Relaxed crystal structures

AlTi6GeN4 (P-6m2), no spin, relaxed in r2SCAN:
{"group": "P-6m2", "cell": {"a": 2.983, "c": 18.234}, "sites": [["Al", "1a", 0, 0, 0], ["Ge", "1b", 0, 0, 0.5], ["Ti", "2g", 0, 0, 0.2532], ["Ti", "2h", "1/3", "2/3", 0.1225], ["Ti", "2i", "2/3", "1/3", 0.3867], ["N", "2i", "2/3", "1/3", 0.1862], ["N", "2h", "1/3", "2/3", 0.3212]]}

Hf3SiN2 (P63/mmc), relaxed in PBEsol:
{"group": "P6_3/mmc", "cell": {"a": 3.154, "c": 18.707}, "sites": [["Si", "2b", 0, 0, 0.25], ["Hf", "2a", 0, 0, 0], ["Hf", "4f", "1/3", "2/3", 0.1397], ["N", "4f", "1/3", "2/3", 0.5691]]}
